Relaxed structures: P42/ncm AuI(001) on Pnma MgB4(001)

4 cells of AuI(001) on 3 of MgB4(001), with [100] along [010]; the film is strained by +2.3% and −4.1% in the plane and +1.0% along its normal. The learned potential PET-MAD placed the film on the substrate, for up to three pairs of terminations. DFT then relaxed up to 6 Å on each side of the interface, with the rest of the substrate held and the rest of the film rigid, and the same atoms of each slab alone.

The interface (24 Au, 144 B, 24 I and 36 Mg atoms), relaxed in r2SCAN+rVV10:
228
Lattice="4.3772 0 0 0 16.4021 0 0 0 56" pbc="T T F"
Mg 1.083 5.264 6.811
Mg 1.083 10.732 6.811
Mg 1.083 16.199 6.811
B 3.279 1.112 6.889
B 3.279 6.579 6.889
B 3.279 12.047 6.889
B 3.281 2.817 7.101
B 3.281 8.285 7.101
B 3.281 13.752 7.101
B 0.272 1.961 7.469
B 1.909 1.961 7.468
B 0.272 7.429 7.469
B 1.909 7.428 7.468
B 0.272 12.896 7.469
B 1.909 12.896 7.468
B 2.429 3.457 8.421
B 4.131 3.457 8.421
B 2.429 8.924 8.421
B 4.131 8.925 8.421
B 2.429 14.391 8.421
B 4.131 14.392 8.421
Mg 3.282 0.227 8.991
Mg 3.282 5.694 8.991
Mg 3.282 11.162 8.991
B 1.091 2.44 9.08
B 1.091 4.262 9.078
B 1.091 7.908 9.08
B 1.091 9.729 9.078
B 1.091 13.375 9.08
B 1.091 15.197 9.078
B 1.091 1.515 10.532
B 1.091 6.982 10.532
B 1.091 12.45 10.532
Mg 3.286 2.982 10.648
B 1.092 5.162 10.569
Mg 3.286 8.45 10.648
B 1.092 10.629 10.569
Mg 3.286 13.917 10.648
B 1.092 16.096 10.569
B 2.442 0.724 11.2
B 4.119 0.723 11.2
B 2.442 6.191 11.2
B 4.119 6.191 11.2
B 2.442 11.659 11.2
B 4.119 11.658 11.2
B 0.254 4.737 12.132
B 1.934 4.737 12.132
B 0.254 10.205 12.132
B 1.934 10.205 12.132
B 0.254 15.672 12.132
B 1.934 15.672 12.132
Mg 1.094 2.49 12.694
Mg 1.094 7.957 12.694
Mg 1.094 13.425 12.694
B 3.283 0.286 12.761
B 3.283 3.94 12.795
B 3.283 5.753 12.761
B 3.283 9.408 12.795
B 3.283 11.221 12.761
B 3.283 14.875 12.795
B 3.283 1.206 14.239
B 3.283 6.674 14.239
B 3.283 12.141 14.239
B 3.283 3.02 14.273
Mg 1.094 5.224 14.339
B 3.283 8.487 14.273
Mg 1.094 10.691 14.339
B 3.283 13.954 14.273
Mg 1.094 16.159 14.339
B 0.254 2.004 14.901
B 1.934 2.004 14.901
B 0.254 7.471 14.901
B 1.934 7.471 14.901
B 0.254 12.938 14.901
B 1.934 12.938 14.901
B 2.443 3.464 15.829
B 4.123 3.464 15.829
B 2.443 8.931 15.829
B 4.123 8.931 15.829
B 2.443 14.399 15.829
B 4.123 14.399 15.829
Mg 3.283 0.244 16.391
Mg 3.283 5.711 16.391
Mg 3.283 11.178 16.391
B 1.094 2.448 16.457
B 1.094 4.261 16.491
B 1.094 7.915 16.457
B 1.094 9.728 16.491
B 1.094 13.383 16.457
B 1.094 15.196 16.491
B 1.094 1.527 17.935
B 1.094 6.995 17.935
B 1.094 12.462 17.935
Mg 3.283 2.977 18.036
B 1.094 5.181 17.97
Mg 3.283 8.445 18.036
B 1.094 10.649 17.97
Mg 3.283 13.912 18.036
B 1.094 16.116 17.97
B 2.443 0.73 18.598
B 4.123 0.73 18.598
B 2.443 6.197 18.598
B 4.123 6.197 18.598
B 2.443 11.665 18.598
B 4.123 11.665 18.598
B 0.254 4.737 19.525
B 1.934 4.737 19.525
B 0.254 10.205 19.525
B 1.934 10.205 19.525
B 0.254 15.672 19.525
B 1.934 15.672 19.525
Mg 1.094 2.49 20.087
Mg 1.094 7.957 20.087
Mg 1.094 13.425 20.087
B 3.283 0.286 20.154
B 3.283 3.94 20.188
B 3.283 5.753 20.154
B 3.283 9.408 20.188
B 3.283 11.221 20.154
B 3.283 14.875 20.188
B 3.283 1.206 21.632
B 3.283 6.674 21.632
B 3.283 12.141 21.632
B 3.283 3.02 21.666
Mg 1.094 5.224 21.732
B 3.283 8.487 21.666
Mg 1.094 10.691 21.732
B 3.283 13.954 21.666
Mg 1.094 16.159 21.732
B 0.254 2.004 22.294
B 1.934 2.004 22.294
B 0.254 7.471 22.294
B 1.934 7.471 22.294
B 0.254 12.938 22.294
B 1.934 12.938 22.294
B 2.441 3.469 23.212
B 4.12 3.469 23.21
B 2.444 8.922 23.213
B 4.123 8.923 23.216
B 4.123 14.385 23.247
B 2.445 14.384 23.252
Mg 3.281 0.238 23.789
B 1.089 2.466 23.837
Mg 3.284 5.733 23.764
B 1.092 7.913 23.839
Mg 3.277 11.127 23.805
B 1.09 4.266 23.872
B 1.098 9.724 23.875
B 1.096 13.372 23.893
B 1.093 15.208 23.909
B 1.081 1.635 25.344
B 1.083 5.183 25.34
B 1.084 7.006 25.307
B 1.083 16.22 25.344
Mg 3.275 3.118 25.434
Mg 3.259 8.384 25.425
B 1.095 10.617 25.36
B 1.093 12.437 25.407
Mg 3.312 13.742 25.434
B 2.424 0.858 25.968
B 4.114 0.855 25.967
B 2.421 6.207 25.951
B 4.12 6.21 25.953
B 2.44 11.592 26.028
B 4.124 11.581 26.016
B 0.262 10.065 26.934
B 0.267 4.821 26.971
B 1.897 4.823 26.975
B 1.917 10.075 26.957
B 0.267 15.717 26.979
B 1.888 15.731 26.978
B 3.268 0.158 27.276
B 3.268 5.824 27.409
B 3.262 14.926 27.372
B 3.276 9.268 27.456
B 3.291 11.02 27.456
Mg 1.087 2.59 27.585
B 3.272 4.094 27.566
Mg 1.051 7.84 27.742
Mg 1.156 13.428 27.683
I 3.486 12.247 29.428
I 3.273 2.845 29.527
I 1.07 6.522 30.257
I 1.329 15.689 30.708
Au 3.639 6.781 32.181
I 2.542 9.555 32.306
Au 0.319 11.297 32.381
Au 2.645 3.162 32.654
Au 0.319 14.455 32.866
Au 2.545 16.397 32.984
Au 2.45 12.714 33.09
Au 0.483 4.583 33.288
Au 0.487 1.839 33.441
I 2.635 6.108 34.559
I 4.103 13.368 35.234
I 3.195 0.826 35.4
I 1.208 3.089 38.071
I 1.208 7.19 38.071
I 1.208 11.29 38.071
I 1.208 15.391 38.071
Au 0.118 0.023 40.232
Au 2.304 2.073 40.237
Au 0.118 4.124 40.232
Au 2.304 6.174 40.237
Au 0.118 8.224 40.232
Au 2.304 10.274 40.237
Au 0.118 12.325 40.232
Au 2.304 14.375 40.237
I 3.399 1.046 42.397
I 3.399 5.146 42.397
I 3.399 9.247 42.397
I 3.399 13.348 42.397
I 1.199 3.112 45.139
I 1.199 7.213 45.139
I 1.199 11.313 45.139
I 1.199 15.414 45.139
Au 2.298 0.032 47.311
Au 0.1 2.076 47.31
Au 2.298 4.133 47.311
Au 0.1 6.176 47.31
Au 2.298 8.233 47.311
Au 0.1 10.277 47.31
Au 2.298 12.334 47.311
Au 0.1 14.377 47.31
I 3.393 1.056 49.493
I 3.393 5.157 49.493
I 3.393 9.257 49.493
I 3.393 13.358 49.493

The strained slab of P42/ncm AuI(001) alone (24 Au and 24 I atoms), relaxed in r2SCAN+rVV10:
48
Lattice="4.3772 0 0 0 16.4021 0 0 0 32" pbc="T T F"
I 0.711 3.69 6.756
I 0.711 7.79 6.756
I 0.711 11.891 6.756
I 0.711 15.991 6.756
Au 1.802 0.612 8.925
Au 3.996 2.666 8.924
Au 1.802 4.713 8.925
Au 3.996 6.766 8.924
Au 1.802 8.813 8.925
Au 3.996 10.867 8.924
Au 1.802 12.914 8.925
Au 3.996 14.967 8.924
I 2.899 1.64 11.084
I 2.899 5.741 11.084
I 2.899 9.841 11.084
I 2.899 13.942 11.084
I 0.714 3.69 13.829
I 0.714 7.79 13.829
I 0.714 11.891 13.829
I 0.714 15.991 13.829
Au 4.001 0.624 15.991
Au 1.81 2.674 15.995
Au 4.001 4.724 15.991
Au 1.81 6.774 15.995
Au 4.001 8.825 15.991
Au 1.81 10.875 15.995
Au 4.001 12.925 15.991
Au 1.81 14.975 15.995
I 2.905 1.647 18.155
I 2.905 5.747 18.155
I 2.905 9.848 18.155
I 2.905 13.948 18.155
I 0.705 3.713 20.897
I 0.705 7.814 20.897
I 0.705 11.914 20.897
I 0.705 16.015 20.897
Au 1.804 0.633 23.07
Au 3.983 2.676 23.068
Au 1.804 4.734 23.07
Au 3.983 6.777 23.068
Au 1.804 8.834 23.07
Au 3.983 10.877 23.068
Au 1.804 12.935 23.07
Au 3.983 14.978 23.068
I 2.899 1.657 25.252
I 2.899 5.757 25.252
I 2.899 9.858 25.252
I 2.899 13.958 25.252

The interface (24 Au, 144 B, 24 I and 36 Mg atoms), relaxed in r2SCAN+rVV10:
228
Lattice="4.3772 0 0 0 16.4021 0 0 0 56" pbc="T T F"
B 2.485 3.407 6.782
B 4.073 3.407 6.774
B 2.485 8.875 6.782
B 4.073 8.874 6.774
B 2.485 14.342 6.782
B 4.073 14.342 6.774
Mg 3.288 0.262 7.062
Mg 3.288 5.729 7.062
Mg 3.288 11.196 7.062
B 1.09 4.269 7.239
B 1.09 9.736 7.239
B 1.09 15.204 7.239
B 1.089 2.529 7.312
B 1.089 7.996 7.312
B 1.089 13.464 7.312
B 1.09 1.495 8.671
B 1.091 5.174 8.732
B 1.09 6.962 8.671
B 1.091 10.641 8.732
B 1.09 12.43 8.671
B 1.091 16.109 8.732
Mg 3.295 2.933 8.916
Mg 3.295 8.401 8.916
Mg 3.295 13.868 8.916
B 2.442 0.696 9.362
B 4.118 0.695 9.363
B 2.442 6.164 9.362
B 4.118 6.162 9.363
B 2.442 11.631 9.362
B 4.118 11.63 9.363
B 0.257 4.727 10.304
B 1.931 4.728 10.304
B 0.257 10.194 10.304
B 1.931 10.195 10.304
B 0.257 15.662 10.304
B 1.931 15.662 10.304
B 3.281 0.293 10.937
Mg 1.101 2.452 10.852
B 3.281 5.76 10.937
Mg 1.101 7.92 10.852
B 3.281 11.227 10.937
Mg 1.101 13.387 10.852
B 3.282 3.953 10.995
B 3.282 9.42 10.995
B 3.282 14.887 10.995
B 3.283 1.206 12.424
B 3.283 6.674 12.424
B 3.283 12.141 12.424
B 3.283 3.02 12.458
Mg 1.094 5.224 12.524
B 3.283 8.487 12.458
Mg 1.094 10.691 12.524
B 3.283 13.954 12.458
Mg 1.094 16.159 12.524
B 0.254 2.004 13.086
B 1.934 2.004 13.086
B 0.254 7.471 13.086
B 1.934 7.471 13.086
B 0.254 12.938 13.086
B 1.934 12.938 13.086
B 2.443 3.464 14.014
B 4.123 3.464 14.014
B 2.443 8.931 14.014
B 4.123 8.931 14.014
B 2.443 14.399 14.014
B 4.123 14.399 14.014
Mg 3.283 0.244 14.576
B 1.094 2.448 14.642
Mg 3.283 5.711 14.576
B 1.094 7.915 14.642
Mg 3.283 11.178 14.576
B 1.094 13.383 14.642
B 1.094 4.261 14.677
B 1.094 9.728 14.677
B 1.094 15.196 14.677
B 1.094 1.527 16.12
B 1.094 6.995 16.12
B 1.094 12.462 16.12
Mg 3.283 2.977 16.221
B 1.094 5.181 16.155
Mg 3.283 8.445 16.221
B 1.094 10.649 16.155
Mg 3.283 13.912 16.221
B 1.094 16.116 16.155
B 2.443 0.73 16.783
B 4.123 0.73 16.783
B 2.443 6.197 16.783
B 4.123 6.197 16.783
B 2.443 11.665 16.783
B 4.123 11.665 16.783
B 0.254 4.737 17.71
B 1.934 4.737 17.71
B 0.254 10.205 17.71
B 1.934 10.205 17.71
B 0.254 15.672 17.71
B 1.934 15.672 17.71
B 3.283 0.286 18.339
Mg 1.094 2.49 18.273
B 3.283 5.753 18.339
Mg 1.094 7.957 18.273
B 3.283 11.221 18.339
Mg 1.094 13.425 18.273
B 3.283 3.94 18.373
B 3.283 9.408 18.373
B 3.283 14.875 18.373
B 3.283 1.206 19.817
B 3.283 6.674 19.817
B 3.283 12.141 19.817
B 3.283 3.02 19.851
Mg 1.094 5.224 19.917
B 3.283 8.487 19.851
Mg 1.094 10.691 19.917
B 3.283 13.954 19.851
Mg 1.094 16.159 19.917
B 0.254 2.004 20.48
B 1.934 2.004 20.48
B 0.254 7.471 20.48
B 1.934 7.471 20.48
B 0.254 12.938 20.48
B 1.934 12.938 20.48
B 2.443 3.464 21.407
B 4.123 3.464 21.407
B 2.443 8.931 21.407
B 4.123 8.931 21.407
B 2.443 14.399 21.407
B 4.123 14.399 21.407
Mg 3.283 0.244 21.969
B 1.094 2.448 22.035
Mg 3.283 5.711 21.969
B 1.094 7.915 22.035
Mg 3.283 11.178 21.969
B 1.094 13.383 22.035
B 1.094 4.261 22.07
B 1.094 9.728 22.07
B 1.094 15.196 22.07
B 1.102 1.523 23.499
B 1.094 5.197 23.531
B 1.093 7 23.494
B 1.093 12.449 23.523
Mg 3.29 2.979 23.609
Mg 3.281 8.445 23.615
B 1.093 10.637 23.564
Mg 3.287 13.9 23.627
B 1.101 16.126 23.551
B 2.452 0.73 24.183
B 4.132 0.731 24.185
B 2.44 6.204 24.166
B 4.121 6.206 24.165
B 2.441 11.637 24.206
B 4.122 11.637 24.205
B 0.261 4.775 25.094
B 1.92 4.772 25.104
B 0.273 15.72 25.142
B 1.938 15.719 25.141
B 0.26 10.214 25.155
B 1.924 10.213 25.156
Mg 1.107 2.571 25.563
Mg 1.094 8.015 25.591
Mg 1.099 13.535 25.606
B 3.283 3.969 25.738
B 3.278 5.723 25.703
B 3.297 0.271 25.772
B 3.279 9.366 25.789
B 3.283 11.155 25.784
B 3.293 14.887 25.778
B 3.293 8.157 27.034
B 3.323 2.963 27.139
B 3.29 13.752 27.078
B 3.309 1.197 27.297
B 3.287 12.01 27.349
B 3.277 6.442 27.353
Mg 1.119 16.301 27.496
Mg 0.952 4.918 27.586
B 1.885 7.235 27.579
B 0.29 7.276 27.591
Mg 1.093 10.691 27.573
B 0.292 12.89 27.635
B 1.904 12.891 27.631
B 0.314 2.126 27.658
B 1.941 2.094 27.65
I 1.973 9.054 30.359
I 1.832 4.777 30.683
I 1.301 0.776 30.768
I 1.688 13.166 30.819
Au 2.974 6.103 32.642
Au 0.762 8.169 32.598
Au 2.849 10.101 32.677
Au 0.549 3.829 32.778
Au 2.607 1.639 32.931
Au 0.593 12.074 32.953
Au 0.458 16.082 33.012
Au 2.69 14.09 33.085
I 4.167 7.027 34.787
I 3.755 2.9 34.933
I 3.776 10.982 35.03
I 3.821 15.12 35.243
I 1.654 0.795 37.793
I 1.654 4.896 37.793
I 1.654 8.997 37.793
I 1.654 13.097 37.793
Au 0.565 1.83 39.955
Au 2.751 3.88 39.959
Au 0.565 5.931 39.955
Au 2.751 7.981 39.959
Au 0.565 10.031 39.955
Au 2.751 12.081 39.959
Au 0.565 14.132 39.955
Au 2.751 16.182 39.959
I 3.846 2.853 42.119
I 3.846 6.953 42.119
I 3.846 11.054 42.119
I 3.846 15.155 42.119
I 1.645 0.819 44.861
I 1.645 4.919 44.861
I 1.645 9.02 44.861
I 1.645 13.12 44.861
Au 2.745 1.839 47.033
Au 0.547 3.882 47.032
Au 2.745 5.94 47.033
Au 0.547 7.983 47.032
Au 2.745 10.04 47.033
Au 0.547 12.084 47.032
Au 2.745 14.141 47.033
Au 0.547 16.184 47.032
I 3.84 2.863 49.216
I 3.84 6.964 49.216
I 3.84 11.064 49.216
I 3.84 15.165 49.216
